Relaxed structures from a DFT study of these cases:
- Ni in place of one Rh atom in the top plane of the Rh(110) surface
- Ni in place of one Rh atom 1.2 Å below the Rh(110) surface
- Ni in place of one Rh atom 4.0 Å below the Rh(110) surface
- Ni in place of one Rh atom 5.2 Å below the Rh(110) surface

They can include metastable forms, forms that only their symmetry keeps from distorting, and reference structures, such as a clean host or a free molecule. Many lattices were held, and may come from another functional. Learned potentials proposed many of the starting structures, and made any amorphous part.

A slab (1 Ni and 47 Rh atoms), relaxed in rev-vdW-DF2 with the first 12 atoms held:
48
Lattice="8.0755 0 0 -2.6918 7.6136 0 0 0 22.9" pbc="T T F"
Rh 5.832 0.634 5.5
Rh 1.346 1.903 5.5
Rh 4.935 3.172 5.5
Rh 0.449 4.441 5.5
Rh 4.038 5.71 5.5
Rh -0.449 6.979 5.5
Rh 0 0 6.846
Rh 3.589 1.269 6.846
Rh -0.897 2.538 6.846
Rh 2.692 3.807 6.846
Rh -1.794 5.076 6.846
Rh 1.794 6.345 6.846
Rh 5.832 0.633 8.137
Rh 1.347 1.904 8.137
Rh 4.936 3.171 8.137
Rh 0.451 4.441 8.138
Rh 4.036 5.71 8.138
Rh -0.449 6.98 8.137
Rh 0.001 0 9.536
Rh 3.589 1.269 9.535
Rh 7.177 2.537 9.536
Rh 2.694 3.807 9.537
Rh -1.794 5.076 9.533
Rh 1.793 6.344 9.537
Rh 5.831 0.634 10.812
Rh 1.347 1.904 10.812
Rh 4.93 3.171 10.818
Rh 0.448 4.441 10.814
Rh 4.038 5.71 10.814
Rh -0.444 6.98 10.818
Rh 3.589 1.269 12.179
Rh -0.898 2.539 12.177
Rh 2.689 3.807 12.18
Rh -1.795 5.076 12.164
Rh 1.797 6.345 12.18
Rh -2.692 7.613 12.177
Rh 5.832 0.636 13.565
Rh 1.346 1.902 13.564
Rh 4.939 3.187 13.569
Rh 0.433 4.451 13.564
Rh 4.053 5.7 13.564
Rh -0.453 6.965 13.569
Ni -1.795 5.077 14.652
Rh 3.589 1.269 14.768
Rh -0.899 2.542 14.758
Rh 2.689 3.807 14.764
Rh 1.797 6.344 14.764
Rh -2.69 7.609 14.758

A slab (1 Ni and 47 Rh atoms), relaxed in rev-vdW-DF2 with the first 12 atoms held:
48
Lattice="8.0755 0 0 -2.6918 7.6136 0 0 0 22.9" pbc="T T F"
Rh 5.832 0.634 5.5
Rh 1.346 1.903 5.5
Rh 4.935 3.172 5.5
Rh 0.449 4.441 5.5
Rh 4.038 5.71 5.5
Rh -0.449 6.979 5.5
Rh 0 0 6.846
Rh 3.589 1.269 6.846
Rh -0.897 2.538 6.846
Rh 2.692 3.807 6.846
Rh -1.794 5.076 6.846
Rh 1.794 6.345 6.846
Rh 5.832 0.634 8.139
Rh 1.346 1.903 8.139
Rh 4.935 3.172 8.132
Rh 0.449 4.441 8.139
Rh 4.039 5.71 8.139
Rh -0.448 6.979 8.14
Rh 3.583 1.269 9.541
Rh 7.176 2.539 9.535
Rh 2.695 3.805 9.535
Rh -1.789 5.075 9.54
Rh 1.795 6.345 9.538
Rh -2.692 7.613 9.538
Rh 5.831 0.635 10.814
Rh 1.34 1.904 10.816
Rh 4.935 3.172 10.821
Rh 0.455 4.44 10.816
Rh 4.039 5.71 10.814
Rh -0.449 6.979 10.825
Rh 0.008 0.001 12.18
Rh 3.59 1.275 12.178
Rh 7.17 2.541 12.175
Rh 2.7 3.804 12.175
Rh 6.279 5.07 12.178
Rh 1.786 6.344 12.18
Rh 5.833 0.638 13.549
Ni 4.935 3.172 13.49
Rh 4.037 5.707 13.549
Rh 1.342 1.908 13.572
Rh 0.452 4.437 13.572
Rh -0.449 6.979 13.599
Rh 3.622 1.312 14.741
Rh 7.125 2.552 14.742
Rh 2.745 3.793 14.742
Rh 6.248 5.031 14.741
Rh 1.81 6.351 14.765
Rh 5.367 7.608 14.765

A slab (1 Ni and 47 Rh atoms), relaxed in rev-vdW-DF2 with the first 12 atoms held:
48
Lattice="8.0755 0 0 -2.6918 7.6136 0 0 0 22.9" pbc="T T F"
Rh 5.832 0.634 5.5
Rh 1.346 1.903 5.5
Rh 4.935 3.172 5.5
Rh 0.449 4.441 5.5
Rh 4.038 5.71 5.5
Rh -0.449 6.979 5.5
Rh 0 0 6.846
Rh 3.589 1.269 6.846
Rh -0.897 2.538 6.846
Rh 2.692 3.807 6.846
Rh -1.794 5.076 6.846
Rh 1.794 6.345 6.846
Rh 5.833 0.635 8.138
Rh 1.345 1.907 8.137
Rh 4.935 3.172 8.136
Rh 0.45 4.437 8.137
Rh 4.038 5.709 8.138
Rh -0.448 6.979 8.14
Rh 0 0 9.532
Rh 3.602 1.285 9.534
Rh 7.16 2.543 9.536
Rh 2.711 3.801 9.536
Rh 6.269 5.059 9.534
Rh 1.795 6.344 9.532
Rh 5.83 0.641 10.806
Rh 1.348 1.904 10.802
Ni 4.935 3.172 10.801
Rh 0.447 4.441 10.802
Rh 4.04 5.703 10.806
Rh -0.448 6.979 10.804
Rh 0.002 0.001 12.163
Rh 3.597 1.279 12.156
Rh 7.167 2.541 12.156
Rh 2.702 3.803 12.156
Rh 6.273 5.066 12.156
Rh 1.792 6.343 12.163
Rh 5.831 0.634 13.548
Rh 1.343 1.907 13.547
Rh 4.935 3.172 13.51
Rh 0.452 4.438 13.547
Rh 4.039 5.711 13.548
Rh -0.449 6.979 13.537
Rh 3.58 1.269 14.744
Rh 7.173 2.539 14.746
Rh 2.697 3.805 14.746
Rh -1.785 5.075 14.744
Rh 1.797 6.346 14.751
Rh 5.381 7.612 14.751

A slab (1 Ni and 47 Rh atoms), relaxed in rev-vdW-DF2 with the first 12 atoms held:
48
Lattice="8.0755 0 0 -2.6918 7.6136 0 0 0 22.9" pbc="T T F"
Rh 5.832 0.634 5.5
Rh 1.346 1.903 5.5
Rh 4.935 3.172 5.5
Rh 0.449 4.441 5.5
Rh 4.038 5.71 5.5
Rh -0.449 6.979 5.5
Rh 0 0 6.846
Rh 3.589 1.269 6.846
Rh -0.897 2.538 6.846
Rh 2.692 3.807 6.846
Rh -1.794 5.076 6.846
Rh 1.794 6.345 6.846
Rh 5.833 0.635 8.133
Rh 1.354 1.913 8.135
Rh 4.925 3.176 8.137
Rh 0.459 4.437 8.137
Rh 4.03 5.7 8.135
Rh -0.449 6.978 8.133
Rh 0 -0.001 9.525
Rh 3.587 1.278 9.525
Rh -0.897 2.537 9.529
Ni 2.692 3.806 9.521
Rh -1.794 5.075 9.529
Rh 1.798 6.335 9.525
Rh 5.831 0.634 10.798
Rh 1.357 1.92 10.789
Rh 4.916 3.179 10.791
Rh 0.468 4.434 10.79
Rh 4.027 5.693 10.789
Rh -0.447 6.979 10.798
Rh 2.692 3.806 12.144
Rh 0 -0.001 12.154
Rh 3.589 1.271 12.158
Rh -0.899 2.541 12.157
Rh -1.793 5.071 12.157
Rh 1.795 6.342 12.158
Rh 5.834 0.634 13.547
Rh 1.337 1.901 13.528
Rh 4.936 3.173 13.546
Rh 0.448 4.44 13.546
Rh 4.047 5.712 13.528
Rh -0.45 6.979 13.547
Rh 0 0 14.747
Rh 3.586 1.268 14.745
Rh 7.177 2.538 14.748
Rh 2.692 3.806 14.727
Rh -1.793 5.074 14.748
Rh 1.798 6.344 14.745
